Relaxed point defects in W2C (Pbcn)

Each is one defect in a periodic cell, named by the atoms that it adds and removes. Nearby atoms may have rearranged, and its site needn't be the most stable one. Unless it was free, the lattice is the bulk crystal's, which may come from another functional.

Cd in place of one W atom (C16CdW31), relaxed in r2SCAN:
48
Lattice="-4.7155 6.0794 5.2075 -4.7155 6.0794 -5.2075 -4.7155 -6.0794 -5.2075" pbc="T T T"
W -8.236 -0.78 -7.371
W -8.248 2.338 -7.371
C -7.086 0.76 -6.534
C -9.434 3.804 -6.474
W -5.968 5.236 -5.688
W -5.98 -3.726 -5.571
W -5.872 -0.752 -5.645
W -10.645 2.294 -5.62
W -5.919 2.293 -5.649
W -10.59 5.346 -5.642
W -8.28 0.761 -4.801
W -8.214 3.776 -4.768
C -7.073 -0.723 -3.928
C -9.432 2.278 -3.901
C -4.71 2.311 -3.92
C -11.718 5.285 -3.863
C -7.064 5.36 -3.892
C -4.783 -3.682 -3.839
W -5.84 0.74 -3.081
W -5.955 -2.249 -2.96
W -10.621 3.724 -2.991
W -5.906 3.81 -3.038
W -10.532 6.756 -2.998
W -5.87 6.857 -2.988
W -8.287 -0.718 -2.222
W -3.561 -0.74 -2.182
W -8.155 2.332 -2.234
W -3.505 2.277 -2.188
W -8.291 5.334 -2.171
W -8.229 8.375 -2.18
C -7.016 0.759 -1.382
C -2.336 0.755 -1.285
C -9.407 3.753 -1.287
C -4.718 3.767 -1.304
C -7.064 6.823 -1.302
C -9.399 9.865 -1.312
W -5.909 2.285 -0.461
W -5.864 5.322 -0.428
Cd -8.47 0.657 0.353
W -3.563 0.753 0.429
W -3.5 3.798 0.423
W -8.264 6.838 0.432
W -8.18 9.838 0.421
W -8.254 3.818 0.453
C -4.734 2.278 1.303
C -7.061 5.343 1.311
W -5.925 3.766 2.171
W -5.853 6.808 2.197

Cd in place of one C atom (C15CdW32), relaxed in r2SCAN:
48
Lattice="-4.7155 6.0794 5.2075 -4.7155 6.0794 -5.2075 -4.7155 -6.0794 -5.2075" pbc="T T T"
W -8.225 -0.761 -7.379
W -8.143 2.166 -7.098
C -6.949 0.628 -6.424
C -9.401 3.766 -6.41
W -6.003 -3.914 -5.921
W -5.846 -0.877 -5.553
W -10.629 2.248 -5.586
W -5.915 2.286 -5.585
W -5.922 5.319 -5.64
W -10.508 5.403 -5.539
W -8.237 0.734 -4.714
W -8.224 3.799 -4.721
Cd -4.716 -3.16 -3.906
C -7.103 -0.775 -3.854
C -9.431 2.269 -3.906
C -4.716 2.297 -3.906
C -11.809 5.352 -3.917
C -7.053 5.352 -3.895
W -10.638 3.799 -3.091
W -5.88 0.733 -3.014
W -5.899 3.783 -3
W -5.825 6.748 -2.993
W -10.587 6.833 -3.009
W -6.365 -2.118 -2.47
W -3.585 -0.877 -2.258
W -8.354 5.403 -2.272
W -8.438 -0.645 -2.157
W -8.233 2.248 -2.225
W -3.516 2.286 -2.226
W -8.295 8.326 -2.133
C -2.482 0.628 -1.387
C -9.461 3.766 -1.401
C -7.078 0.748 -1.283
C -4.654 3.787 -1.314
C -7.068 6.827 -1.321
C -9.493 9.866 -1.29
W -5.851 2.246 -0.471
W -5.708 5.434 -0.447
W -7.782 3.961 -0.133
W -8.322 0.669 0.389
W -3.56 0.754 0.405
W -3.468 3.744 0.42
W -8.267 6.812 0.411
W -8.247 9.862 0.396
C -4.716 2.291 1.302
C -7.043 5.304 1.25
W -5.909 6.813 2.111
W -5.963 3.744 2.184
